Relaxed structures from a DFT study of Ge on Ta's site at the 1/2⟨111⟩ edge dislocation in Ta (Im-3m)

They can include metastable forms and reference structures, such as a clean host or a free molecule. Learned potentials proposed many of the starting structures, and made any amorphous part.

The defect in the dipole's cell (GeTa413), relaxed in PBEsol with the first 234 atoms held:
414
Lattice="32.7401 0 0 0.522 27.8847 -2.6796 0 0 8.0389" pbc="T T T"
Ta 11.855 17.828 -1.352
Ta 14.636 17.769 -1.359
Ta 6.124 22.392 -1.351
Ta 14.77 22.425 -1.352
Ta 9.01 22.459 -1.354
Ta 11.891 22.471 -1.352
Ta 3.021 26.77 -1.357
Ta 6.016 26.922 -1.368
Ta 8.977 27.024 -1.365
Ta 6.289 17.736 -1.341
Ta 9.064 17.816 -1.35
Ta 17.841 26.846 -1.341
Ta 11.919 27.045 -1.347
Ta 14.866 26.98 -1.337
Ta 6.184 5.792 -0.051
Ta 9.29 5.956 -0.074
Ta 5.526 10.532 -0.064
Ta 8.22 10.731 -0.057
Ta 0.45 1.016 0.001
Ta 18.372 1.148 -0.014
Ta 3.452 1.175 -0.011
Ta 6.456 1.334 -0.024
Ta 15.372 1.312 -0.002
Ta 9.433 1.44 -0.022
Ta 12.394 1.43 0
Ta 24.4 5.441 -0.013
Ta 27.278 5.415 -0.011
Ta 30.16 5.448 -0.01
Ta 0.31 5.53 -0.017
Ta 21.514 5.519 -0.007
Ta 3.221 5.647 -0.031
Ta 18.609 5.633 0.006
Ta 15.654 5.775 0.022
Ta 2.827 10.346 -0.049
Ta 18.999 10.337 0.022
Ta 16.301 10.52 0.037
Ta 13.612 10.721 0.035
Ta 10.917 10.816 -0.008
Ta 5.425 15.317 -0.012
Ta 8.166 15.443 -0.017
Ta 13.68 15.44 -0.005
Ta 10.923 15.487 -0.01
Ta 5.278 20.05 0.007
Ta 8.097 20.133 -0.005
Ta 13.757 20.134 -0.019
Ta 10.927 20.164 -0.012
Ta 5.075 24.625 -0.025
Ta 8.014 24.724 -0.022
Ta 13.852 24.733 -0.004
Ta 10.933 24.766 -0.014
Ta 12.561 5.95 0.053
Ta 7.46 8.271 1.176
Ta 10.058 8.4 1.231
Ta 26.304 3.124 1.326
Ta 29.222 3.143 1.336
Ta 23.382 3.18 1.318
Ta 32.152 3.226 1.341
Ta 20.44 3.291 1.316
Ta 2.375 3.358 1.334
Ta 17.459 3.445 1.331
Ta 5.379 3.523 1.317
Ta 14.437 3.62 1.349
Ta 8.407 3.675 1.308
Ta 11.422 3.705 1.332
Ta 26.337 7.727 1.329
Ta 29.168 7.74 1.324
Ta 23.509 7.775 1.338
Ta 31.992 7.807 1.313
Ta 2.052 7.918 1.29
Ta 4.8 8.064 1.252
Ta 4.556 12.866 1.307
Ta 7.261 13.045 1.297
Ta 10 13.134 1.318
Ta 7.211 17.77 1.335
Ta 9.994 17.827 1.328
Ta 12.784 17.816 1.326
Ta 7.087 22.419 1.327
Ta 9.971 22.469 1.326
Ta 12.85 22.462 1.329
Ta 4.022 26.824 1.318
Ta 15.854 26.941 1.343
Ta 7.006 26.964 1.311
Ta 9.959 27.041 1.319
Ta 12.899 27.032 1.338
Ta 20.7 7.869 1.353
Ta 17.931 8 1.388
Ta 15.235 8.176 1.435
Ta 15.479 12.982 1.357
Ta 12.756 13.113 1.352
Ta 12.629 8.385 1.503
Ta 4.202 5.692 2.644
Ta 7.202 5.856 2.614
Ta 10.363 5.958 2.646
Ta 1.011 10.242 2.645
Ta 3.728 10.404 2.624
Ta 6.424 10.602 2.617
Ta 9.121 10.777 2.63
Ta 1.449 1.067 2.677
Ta 19.371 1.094 2.661
Ta 4.454 1.229 2.664
Ta 16.371 1.258 2.674
Ta 7.45 1.376 2.654
Ta 13.385 1.398 2.68
Ta 10.42 1.453 2.664
Ta 25.359 5.426 2.667
Ta 28.238 5.42 2.67
Ta 22.477 5.488 2.669
Ta 31.122 5.47 2.668
Ta 1.277 5.566 2.659
Ta 19.581 5.592 2.681
Ta 16.645 5.724 2.694
Ta 13.601 5.907 2.734
Ta 17.199 10.456 2.713
Ta 14.51 10.66 2.716
Ta 11.815 10.803 2.696
Ta 6.336 15.366 2.664
Ta 14.595 15.405 2.675
Ta 9.084 15.467 2.664
Ta 11.843 15.481 2.672
Ta 6.216 20.083 2.682
Ta 9.04 20.15 2.671
Ta 14.699 20.112 2.657
Ta 11.871 20.161 2.666
Ta 6.058 24.664 2.655
Ta 8.988 24.746 2.66
Ta 14.828 24.707 2.678
Ta 11.906 24.763 2.67
Ta 8.321 8.349 3.827
Ta 5.696 8.124 3.917
Ta 27.276 3.122 4.009
Ta 21.424 3.248 3.995
Ta 24.357 3.154 4
Ta 30.196 3.165 4.017
Ta 0.395 3.265 4.02
Ta 3.371 3.411 4.008
Ta 18.457 3.39 4.005
Ta 6.389 3.582 3.99
Ta 15.448 3.561 4.022
Ta 9.412 3.696 3.997
Ta 12.428 3.689 4.02
Ta 27.281 7.724 4.008
Ta 0.189 7.84 3.988
Ta 21.633 7.833 4.026
Ta 24.45 7.754 4.015
Ta 30.111 7.757 4.001
Ta 2.975 7.963 3.957
Ta 10.906 8.393 4.021
Ta 5.456 12.93 3.983
Ta 16.379 12.921 4.033
Ta 8.17 13.087 3.979
Ta 10.92 13.139 4.009
Ta 13.668 13.081 4.038
Ta 5.37 17.695 4.024
Ta 8.136 17.797 4.011
Ta 10.925 17.831 4.008
Ta 13.711 17.797 4.004
Ta 5.159 22.36 4.012
Ta 8.049 22.442 4.005
Ta 13.809 22.446 4.009
Ta 10.931 22.473 4.006
Ta 5.021 26.875 3.994
Ta 16.845 26.896 4.022
Ta 7.993 26.998 3.992
Ta 10.939 27.048 4.005
Ta 13.882 27.01 4.021
Ta 18.849 7.953 4.055
Ta 16.126 8.109 4.093
Ta 13.497 8.335 4.184
Ta 17.372 1.202 5.349
Ta 5.456 1.284 5.339
Ta 8.444 1.413 5.335
Ta 26.318 5.417 5.347
Ta 29.198 5.43 5.35
Ta 23.439 5.462 5.347
Ta 32.085 5.498 5.346
Ta 2.246 5.605 5.333
Ta 5.189 5.74 5.317
Ta 8.249 5.922 5.276
Ta 1.921 10.292 5.318
Ta 4.627 10.466 5.299
Ta 7.32 10.672 5.3
Ta 10.018 10.806 5.327
Ta 7.25 15.409 5.342
Ta 10.004 15.482 5.346
Ta 12.814 20.15 5.343
Ta 9.983 20.16 5.349
Ta 4.088 24.581 5.337
Ta 7.038 24.697 5.336
Ta 9.961 24.76 5.342
Ta 32.195 0.968 5.363
Ta 2.45 1.121 5.352
Ta 11.407 1.449 5.353
Ta 14.378 1.357 5.36
Ta 20.549 5.554 5.356
Ta 17.63 5.677 5.368
Ta 14.644 5.837 5.394
Ta 11.507 5.959 5.377
Ta 18.097 10.394 5.388
Ta 15.404 10.589 5.397
Ta 12.712 10.77 5.39
Ta 4.518 15.263 5.351
Ta 15.508 15.362 5.352
Ta 12.762 15.465 5.354
Ta 7.156 20.11 5.358
Ta 15.805 24.675 5.359
Ta 12.879 24.753 5.352
Ta 9.189 8.391 6.52
Ta 3.892 8.011 6.624
Ta 6.586 8.191 6.572
Ta 25.331 3.135 6.682
Ta 28.249 3.129 6.692
Ta 22.405 3.211 6.675
Ta 31.172 3.193 6.699
Ta 1.382 3.31 6.697
Ta 19.451 3.338 6.679
Ta 4.373 3.466 6.682
Ta 16.456 3.501 6.696
Ta 7.401 3.637 6.664
Ta 10.419 3.708 6.684
Ta 13.432 3.663 6.708
Ta 25.393 7.737 6.691
Ta 28.225 7.728 6.686
Ta 22.569 7.802 6.701
Ta 31.052 7.78 6.677
Ta 1.123 7.877 6.66
Ta 19.771 7.909 6.722
Ta 3.656 12.804 6.67
Ta 6.357 12.991 6.659
Ta 14.575 13.037 6.719
Ta 9.083 13.117 6.666
Ta 11.839 13.132 6.7
Ta 17.023 8.051 6.76
Ta 14.357 8.252 6.83
Ta 11.758 8.401 6.805
Ta 25.486 17.11 -1.371
Ta 22.8 17.315 -1.391
Ta 20.106 17.487 -1.382
Ta 17.39 17.649 -1.371
Ta 26.73 21.854 -1.391
Ta 23.549 22.043 -1.382
Ta 20.566 22.208 -1.36
Ta 17.658 22.334 -1.354
Ta 26.801 26.42 -1.357
Ta 23.845 26.509 -1.368
Ta 20.845 26.679 -1.354
Ta 28.195 17.099 -1.334
Ta 30.87 17.246 -1.313
Ta 0.828 17.426 -1.312
Ta 3.543 17.598 -1.326
Ta 29.99 21.978 -1.307
Ta 33.033 22.154 -1.329
Ta 3.228 22.283 -1.342
Ta 29.758 26.471 -1.337
Ta 32.752 26.608 -1.347
Ta 24.721 19.57 -0.213
Ta 22.085 19.777 -0.088
Ta 27.268 0.832 -0.009
Ta 24.33 0.867 -0.025
Ta 30.213 0.891 0.003
Ta 21.371 0.984 -0.028
Ta 24.496 10.092 -0.005
Ta 27.284 10.056 -0.011
Ta 30.071 10.097 -0.015
Ta 21.731 10.191 0.005
Ta 32.836 10.199 -0.028
Ta 24.536 14.789 -0.019
Ta 27.285 14.758 -0.009
Ta 30.033 14.818 0.019
Ta 21.828 14.968 -0.032
Ta 32.742 14.971 0.01
Ta 2.706 15.148 -0.002
Ta 19.129 15.144 -0.02
Ta 16.417 15.312 -0.01
Ta 27.296 19.468 -0.006
Ta 2.489 19.924 0.026
Ta 19.354 19.933 -0.043
Ta 16.572 20.052 -0.028
Ta 25.797 24.165 -0.025
Ta 28.795 24.178 -0.005
Ta 22.775 24.316 -0.016
Ta 31.831 24.315 -0.006
Ta 2.107 24.482 -0.017
Ta 19.758 24.494 -0.004
Ta 16.787 24.639 0.003
Ta 29.87 19.564 0.128
Ta 32.503 19.771 0.061
Ta 26.364 12.411 1.328
Ta 29.125 12.425 1.334
Ta 23.612 12.481 1.325
Ta 31.869 12.534 1.331
Ta 20.885 12.629 1.333
Ta 1.85 12.689 1.319
Ta 18.18 12.797 1.346
Ta 26.384 17.079 1.312
Ta 23.707 17.237 1.291
Ta 21.01 17.43 1.292
Ta 4.452 17.648 1.349
Ta 18.302 17.599 1.305
Ta 15.557 17.734 1.317
Ta 27.879 21.911 1.339
Ta 24.629 21.964 1.29
Ta 1.281 22.199 1.341
Ta 21.565 22.159 1.316
Ta 4.196 22.323 1.334
Ta 18.624 22.295 1.324
Ta 15.731 22.399 1.327
Ta 27.785 26.421 1.334
Ta 24.83 26.469 1.313
Ta 30.76 26.518 1.34
Ta 21.847 26.625 1.319
Ta 1.021 26.665 1.328
Ta 18.843 26.791 1.336
Ta 29.061 17.145 1.37
Ta 31.765 17.307 1.375
Ta 1.728 17.489 1.365
Ta 31.038 22.046 1.358
Ta 25.547 19.476 2.515
Ta 22.361 0.94 2.649
Ta 22.725 14.906 2.644
Ta 22.966 19.711 2.578
Ta 20.27 19.884 2.621
Ta 17.505 20.016 2.646
Ta 25.31 0.847 2.658
Ta 28.246 0.843 2.678
Ta 31.201 0.926 2.682
Ta 25.424 10.071 2.672
Ta 28.214 10.063 2.668
Ta 30.996 10.124 2.661
Ta 22.65 10.153 2.68
Ta 19.906 10.285 2.695
Ta 28.211 14.741 2.669
Ta 25.455 14.784 2.66
Ta 30.937 14.863 2.699
Ta 0.901 15.031 2.685
Ta 20.029 15.087 2.656
Ta 3.61 15.207 2.675
Ta 17.324 15.258 2.667
Ta 0.659 19.83 2.722
Ta 3.413 19.969 2.698
Ta 26.788 24.145 2.672
Ta 23.783 24.25 2.654
Ta 29.818 24.221 2.673
Ta 20.76 24.438 2.673
Ta 32.848 24.376 2.669
Ta 3.101 24.535 2.659
Ta 17.772 24.597 2.682
Ta 28.095 19.51 2.829
Ta 30.704 19.646 2.797
Ta 27.284 12.403 4.011
Ta 24.527 12.45 4.005
Ta 30.041 12.458 4.016
Ta 21.79 12.576 4.011
Ta 32.779 12.581 4.008
Ta 2.753 12.748 3.994
Ta 19.08 12.739 4.022
Ta 27.284 17.072 4.006
Ta 24.584 17.177 3.984
Ta 21.911 17.371 3.974
Ta 32.667 17.369 4.05
Ta 2.633 17.547 4.04
Ta 19.207 17.543 3.979
Ta 16.474 17.694 3.993
Ta 25.706 21.861 3.968
Ta 29.046 21.966 4.028
Ta 22.554 22.103 3.987
Ta 32.064 22.104 4.029
Ta 2.257 22.243 4.019
Ta 19.597 22.254 3.997
Ta 16.693 22.368 4.004
Ta 25.82 26.434 3.998
Ta 28.769 26.437 4.023
Ta 22.851 26.561 3.994
Ta 31.756 26.561 4.018
Ta 2.023 26.719 4.005
Ta 19.845 26.734 4.012
Ta 29.967 17.202 4.055
Ta 23.845 19.661 5.209
Ta 26.29 0.834 5.345
Ta 23.348 0.899 5.331
Ta 20.374 1.038 5.336
Ta 26.353 10.061 5.35
Ta 29.143 10.076 5.346
Ta 31.917 10.161 5.336
Ta 26.371 14.751 5.342
Ta 23.638 14.864 5.327
Ta 20.931 15.029 5.332
Ta 18.228 15.203 5.343
Ge 26.39 19.352 5.271
Ta 21.16 19.834 5.294
Ta 18.434 19.976 5.32
Ta 15.638 20.084 5.335
Ta 24.8 24.175 5.315
Ta 1.108 24.431 5.347
Ta 21.763 24.376 5.347
Ta 29.229 0.862 5.362
Ta 23.572 10.119 5.357
Ta 20.816 10.238 5.369
Ta 29.117 14.792 5.366
Ta 31.838 14.915 5.374
Ta 1.803 15.092 5.361
Ta 31.603 19.714 5.434
Ta 1.559 19.88 5.394
Ta 4.341 20.01 5.372
Ta 27.798 24.134 5.368
Ta 30.822 24.259 5.358
Ta 18.759 24.548 5.359
Ta 28.945 19.558 5.504
Ta 25.446 12.423 6.683
Ta 28.205 12.411 6.691
Ta 22.7 12.529 6.685
Ta 30.957 12.491 6.693
Ta 0.947 12.633 6.682
Ta 19.982 12.682 6.697
Ta 17.28 12.858 6.709

The defect in the dipole's cell (GeTa413), relaxed in PBEsol with the first 233 atoms held:
414
Lattice="32.7401 0 0 0.522 27.8847 -2.6796 0 0 8.0389" pbc="T T T"
Ta 11.855 17.828 -1.352
Ta 14.636 17.769 -1.359
Ta 6.124 22.392 -1.351
Ta 14.77 22.425 -1.352
Ta 9.01 22.459 -1.354
Ta 11.891 22.471 -1.352
Ta 6.016 26.922 -1.368
Ta 8.977 27.024 -1.365
Ta 6.289 17.736 -1.341
Ta 9.064 17.816 -1.35
Ta 17.841 26.846 -1.341
Ta 11.919 27.045 -1.347
Ta 14.866 26.98 -1.337
Ta 6.184 5.792 -0.051
Ta 9.29 5.956 -0.074
Ta 5.526 10.532 -0.064
Ta 8.22 10.731 -0.057
Ta 0.45 1.016 0.001
Ta 18.372 1.148 -0.014
Ta 3.452 1.175 -0.011
Ta 6.456 1.334 -0.024
Ta 15.372 1.312 -0.002
Ta 9.433 1.44 -0.022
Ta 12.394 1.43 0
Ta 24.4 5.441 -0.013
Ta 27.278 5.415 -0.011
Ta 30.16 5.448 -0.01
Ta 0.31 5.53 -0.017
Ta 21.514 5.519 -0.007
Ta 3.221 5.647 -0.031
Ta 18.609 5.633 0.006
Ta 15.654 5.775 0.022
Ta 2.827 10.346 -0.049
Ta 18.999 10.337 0.022
Ta 16.301 10.52 0.037
Ta 13.612 10.721 0.035
Ta 10.917 10.816 -0.008
Ta 5.425 15.317 -0.012
Ta 16.416 15.313 -0.011
Ta 8.166 15.443 -0.017
Ta 13.68 15.44 -0.005
Ta 10.923 15.487 -0.01
Ta 8.097 20.133 -0.005
Ta 13.757 20.134 -0.019
Ta 10.927 20.164 -0.012
Ta 5.075 24.625 -0.025
Ta 16.786 24.638 0.001
Ta 8.014 24.724 -0.022
Ta 13.852 24.733 -0.004
Ta 10.933 24.766 -0.014
Ta 12.561 5.95 0.053
Ta 7.46 8.271 1.176
Ta 10.058 8.4 1.231
Ta 26.304 3.124 1.326
Ta 29.222 3.143 1.336
Ta 23.382 3.18 1.318
Ta 32.152 3.226 1.341
Ta 20.44 3.291 1.316
Ta 2.375 3.358 1.334
Ta 17.459 3.445 1.331
Ta 5.379 3.523 1.317
Ta 14.437 3.62 1.349
Ta 8.407 3.675 1.308
Ta 11.422 3.705 1.332
Ta 26.337 7.727 1.329
Ta 29.168 7.74 1.324
Ta 23.509 7.775 1.338
Ta 31.992 7.807 1.313
Ta 2.052 7.918 1.29
Ta 4.8 8.064 1.252
Ta 4.556 12.866 1.307
Ta 7.261 13.045 1.297
Ta 10 13.134 1.318
Ta 15.557 17.735 1.316
Ta 7.211 17.77 1.335
Ta 9.994 17.827 1.328
Ta 12.784 17.816 1.326
Ta 7.087 22.419 1.327
Ta 15.732 22.398 1.326
Ta 9.971 22.469 1.326
Ta 12.85 22.462 1.329
Ta 4.022 26.824 1.318
Ta 15.854 26.941 1.343
Ta 7.006 26.964 1.311
Ta 9.959 27.041 1.319
Ta 12.899 27.032 1.338
Ta 20.7 7.869 1.353
Ta 17.931 8 1.388
Ta 15.235 8.176 1.435
Ta 15.479 12.982 1.357
Ta 12.756 13.113 1.352
Ta 12.629 8.385 1.503
Ta 4.202 5.692 2.644
Ta 7.202 5.856 2.614
Ta 10.363 5.958 2.646
Ta 3.728 10.404 2.624
Ta 6.424 10.602 2.617
Ta 9.121 10.777 2.63
Ta 1.449 1.067 2.677
Ta 19.371 1.094 2.661
Ta 4.454 1.229 2.664
Ta 16.371 1.258 2.674
Ta 7.45 1.376 2.654
Ta 13.385 1.398 2.68
Ta 10.42 1.453 2.664
Ta 25.359 5.426 2.667
Ta 28.238 5.42 2.67
Ta 22.477 5.488 2.669
Ta 31.122 5.47 2.668
Ta 1.277 5.566 2.659
Ta 19.581 5.592 2.681
Ta 16.645 5.724 2.694
Ta 13.601 5.907 2.734
Ta 19.905 10.285 2.695
Ta 17.199 10.456 2.713
Ta 14.51 10.66 2.716
Ta 11.815 10.803 2.696
Ta 6.336 15.366 2.664
Ta 14.595 15.405 2.675
Ta 9.084 15.467 2.664
Ta 11.843 15.481 2.672
Ta 6.216 20.083 2.682
Ta 9.04 20.15 2.671
Ta 14.699 20.112 2.657
Ta 11.871 20.161 2.666
Ta 6.058 24.664 2.655
Ta 8.988 24.746 2.66
Ta 14.828 24.707 2.678
Ta 11.906 24.763 2.67
Ta 8.321 8.349 3.827
Ta 5.696 8.124 3.917
Ta 27.276 3.122 4.009
Ta 21.424 3.248 3.995
Ta 24.357 3.154 4
Ta 30.196 3.165 4.017
Ta 0.395 3.265 4.02
Ta 3.371 3.411 4.008
Ta 18.457 3.39 4.005
Ta 6.389 3.582 3.99
Ta 15.448 3.561 4.022
Ta 9.412 3.696 3.997
Ta 12.428 3.689 4.02
Ta 27.281 7.724 4.008
Ta 0.189 7.84 3.988
Ta 21.633 7.833 4.026
Ta 24.45 7.754 4.015
Ta 30.111 7.757 4.001
Ta 2.975 7.963 3.957
Ta 10.906 8.393 4.021
Ta 5.456 12.93 3.983
Ta 16.379 12.921 4.033
Ta 8.17 13.087 3.979
Ta 10.92 13.139 4.009
Ta 13.668 13.081 4.038
Ta 8.136 17.797 4.011
Ta 10.925 17.831 4.008
Ta 13.711 17.797 4.004
Ta 8.049 22.442 4.005
Ta 13.809 22.446 4.009
Ta 10.931 22.473 4.006
Ta 5.021 26.875 3.994
Ta 16.845 26.896 4.022
Ta 7.993 26.998 3.992
Ta 10.939 27.048 4.005
Ta 13.882 27.01 4.021
Ta 18.849 7.953 4.055
Ta 16.126 8.109 4.093
Ta 13.497 8.335 4.184
Ta 20.37 1.039 5.337
Ta 17.372 1.202 5.349
Ta 5.456 1.284 5.339
Ta 8.444 1.413 5.335
Ta 26.318 5.417 5.347
Ta 29.198 5.43 5.35
Ta 23.439 5.462 5.347
Ta 32.085 5.498 5.346
Ta 2.246 5.605 5.333
Ta 5.189 5.74 5.317
Ta 8.249 5.922 5.276
Ta 1.921 10.292 5.318
Ta 4.627 10.466 5.299
Ta 7.32 10.672 5.3
Ta 10.018 10.806 5.327
Ta 7.25 15.409 5.342
Ta 10.004 15.482 5.346
Ta 12.814 20.15 5.343
Ta 15.638 20.085 5.333
Ta 9.983 20.16 5.349
Ta 7.038 24.697 5.336
Ta 9.961 24.76 5.342
Ta 2.45 1.121 5.352
Ta 11.407 1.449 5.353
Ta 14.378 1.357 5.36
Ta 20.549 5.554 5.356
Ta 17.63 5.677 5.368
Ta 14.644 5.837 5.394
Ta 11.507 5.959 5.377
Ta 18.097 10.394 5.388
Ta 15.404 10.589 5.397
Ta 12.712 10.77 5.39
Ta 15.508 15.362 5.352
Ta 12.762 15.465 5.354
Ta 7.156 20.11 5.358
Ta 15.805 24.675 5.359
Ta 12.879 24.753 5.352
Ta 9.189 8.391 6.52
Ta 3.892 8.011 6.624
Ta 6.586 8.191 6.572
Ta 25.331 3.135 6.682
Ta 28.249 3.129 6.692
Ta 22.405 3.211 6.675
Ta 31.172 3.193 6.699
Ta 1.382 3.31 6.697
Ta 19.451 3.338 6.679
Ta 4.373 3.466 6.682
Ta 16.456 3.501 6.696
Ta 7.401 3.637 6.664
Ta 10.419 3.708 6.684
Ta 13.432 3.663 6.708
Ta 25.393 7.737 6.691
Ta 28.225 7.728 6.686
Ta 22.569 7.802 6.701
Ta 31.052 7.78 6.677
Ta 1.123 7.877 6.66
Ta 19.771 7.909 6.722
Ta 17.279 12.858 6.708
Ta 6.357 12.991 6.659
Ta 14.575 13.037 6.719
Ta 9.083 13.117 6.666
Ta 11.839 13.132 6.7
Ta 17.023 8.051 6.76
Ta 14.357 8.252 6.83
Ta 11.758 8.401 6.805
Ta 25.485 17.133 -1.373
Ta 22.814 17.313 -1.387
Ta 20.115 17.489 -1.384
Ta 17.391 17.648 -1.371
Ta 26.76 21.844 -1.356
Ta 23.554 22.051 -1.375
Ta 20.571 22.21 -1.365
Ta 17.656 22.332 -1.357
Ta 26.806 26.417 -1.355
Ta 23.845 26.518 -1.367
Ta 20.844 26.681 -1.351
Ta 3.023 26.773 -1.359
Ta 28.191 17.076 -1.344
Ta 30.876 17.256 -1.31
Ta 0.832 17.429 -1.315
Ta 3.542 17.599 -1.327
Ta 30.044 21.996 -1.325
Ta 33.047 22.152 -1.338
Ta 3.228 22.286 -1.346
Ta 29.756 26.461 -1.335
Ta 32.752 26.608 -1.345
Ta 24.744 19.608 -0.162
Ta 22.076 19.78 -0.075
Ta 27.271 0.832 -0.009
Ta 24.333 0.87 -0.026
Ta 30.212 0.887 0.005
Ta 21.37 0.989 -0.025
Ta 24.496 10.093 -0.007
Ta 27.282 10.057 -0.012
Ta 30.07 10.096 -0.017
Ta 21.731 10.195 0.004
Ta 32.835 10.2 -0.029
Ta 27.287 14.742 -0.013
Ta 24.546 14.823 -0.032
Ta 30.028 14.822 0.008
Ta 21.834 14.974 -0.032
Ta 32.741 14.972 0.008
Ta 2.705 15.15 -0.003
Ta 19.131 15.149 -0.021
Ge 27.293 19.33 -0.015
Ta 2.485 19.927 0.023
Ta 19.364 19.932 -0.046
Ta 5.277 20.048 0.006
Ta 16.576 20.051 -0.029
Ta 25.792 24.147 -0.04
Ta 28.792 24.142 0.016
Ta 22.761 24.323 -0.014
Ta 31.826 24.309 -0.007
Ta 2.105 24.485 -0.019
Ta 19.748 24.499 -0.003
Ta 29.843 19.604 0.141
Ta 32.511 19.774 0.054
Ta 26.364 12.407 1.323
Ta 29.124 12.426 1.33
Ta 23.612 12.49 1.322
Ta 31.87 12.533 1.328
Ta 20.886 12.629 1.332
Ta 1.851 12.689 1.317
Ta 18.181 12.8 1.346
Ta 26.388 17.077 1.316
Ta 29.094 17.132 1.347
Ta 23.704 17.26 1.286
Ta 21.012 17.431 1.294
Ta 4.455 17.648 1.347
Ta 18.303 17.6 1.304
Ta 27.807 21.844 1.329
Ta 24.537 22.003 1.303
Ta 1.277 22.2 1.343
Ta 21.539 22.162 1.317
Ta 4.196 22.324 1.333
Ta 18.623 22.294 1.323
Ta 27.787 26.415 1.33
Ta 24.836 26.472 1.311
Ta 30.749 26.504 1.344
Ta 21.843 26.627 1.323
Ta 1.012 26.661 1.329
Ta 18.838 26.794 1.336
Ta 31.767 17.309 1.364
Ta 1.73 17.487 1.363
Ta 31.025 22.041 1.355
Ta 25.606 19.528 2.472
Ta 1.01 10.244 2.645
Ta 22.732 14.916 2.644
Ta 22.991 19.72 2.577
Ta 20.276 19.886 2.629
Ta 17.506 20.014 2.647
Ta 25.314 0.846 2.659
Ta 28.249 0.838 2.676
Ta 22.361 0.941 2.652
Ta 31.2 0.923 2.684
Ta 25.422 10.073 2.67
Ta 28.213 10.06 2.666
Ta 30.995 10.123 2.659
Ta 22.649 10.153 2.679
Ta 25.447 14.757 2.664
Ta 28.203 14.762 2.671
Ta 30.943 14.859 2.694
Ta 0.904 15.031 2.683
Ta 20.032 15.089 2.655
Ta 3.609 15.206 2.673
Ta 17.324 15.26 2.666
Ta 0.664 19.828 2.725
Ta 3.414 19.97 2.696
Ta 26.798 24.144 2.658
Ta 29.798 24.201 2.68
Ta 23.772 24.268 2.664
Ta 20.747 24.444 2.673
Ta 32.833 24.37 2.667
Ta 3.1 24.534 2.657
Ta 17.768 24.597 2.682
Ta 28.157 19.457 2.764
Ta 30.733 19.64 2.779
Ta 24.525 12.449 4.003
Ta 27.283 12.406 4.006
Ta 30.042 12.449 4.011
Ta 21.791 12.58 4.008
Ta 32.78 12.582 4.006
Ta 2.753 12.746 3.993
Ta 19.081 12.741 4.022
Ta 27.288 17.063 4.006
Ta 24.61 17.189 3.97
Ta 29.969 17.186 4.045
Ta 21.914 17.373 3.969
Ta 32.668 17.37 4.049
Ta 2.633 17.546 4.037
Ta 19.212 17.548 3.98
Ta 5.368 17.694 4.022
Ta 16.477 17.694 3.993
Ta 25.654 21.926 3.976
Ta 28.923 21.922 4.04
Ta 22.547 22.112 3.993
Ta 32.037 22.102 4.025
Ta 2.258 22.244 4.015
Ta 19.592 22.253 4.001
Ta 5.162 22.36 4.009
Ta 16.692 22.367 4.005
Ta 25.821 26.44 3.995
Ta 28.773 26.433 4.019
Ta 22.843 26.576 3.996
Ta 31.752 26.559 4.019
Ta 2.02 26.718 4.004
Ta 19.839 26.738 4.013
Ta 26.432 19.457 5.244
Ta 23.857 19.648 5.241
Ta 26.292 0.834 5.343
Ta 23.35 0.902 5.33
Ta 26.351 10.06 5.349
Ta 29.143 10.075 5.344
Ta 31.918 10.158 5.335
Ta 26.37 14.762 5.342
Ta 29.126 14.756 5.35
Ta 23.632 14.86 5.321
Ta 20.931 15.031 5.331
Ta 18.229 15.204 5.342
Ta 4.515 15.264 5.35
Ta 21.185 19.834 5.292
Ta 18.436 19.974 5.32
Ta 24.786 24.208 5.336
Ta 1.104 24.428 5.344
Ta 4.091 24.583 5.334
Ta 29.228 0.86 5.361
Ta 32.192 0.968 5.362
Ta 23.571 10.121 5.356
Ta 20.816 10.238 5.369
Ta 31.843 14.914 5.372
Ta 1.804 15.089 5.359
Ta 31.596 19.713 5.443
Ta 1.573 19.882 5.388
Ta 4.345 20.011 5.369
Ta 27.785 24.141 5.357
Ta 30.814 24.257 5.353
Ta 21.756 24.385 5.35
Ta 18.757 24.55 5.36
Ta 28.982 19.524 5.541
Ta 25.443 12.426 6.684
Ta 28.203 12.407 6.69
Ta 22.699 12.532 6.686
Ta 30.956 12.491 6.691
Ta 0.946 12.633 6.682
Ta 19.981 12.684 6.697
Ta 3.654 12.806 6.669
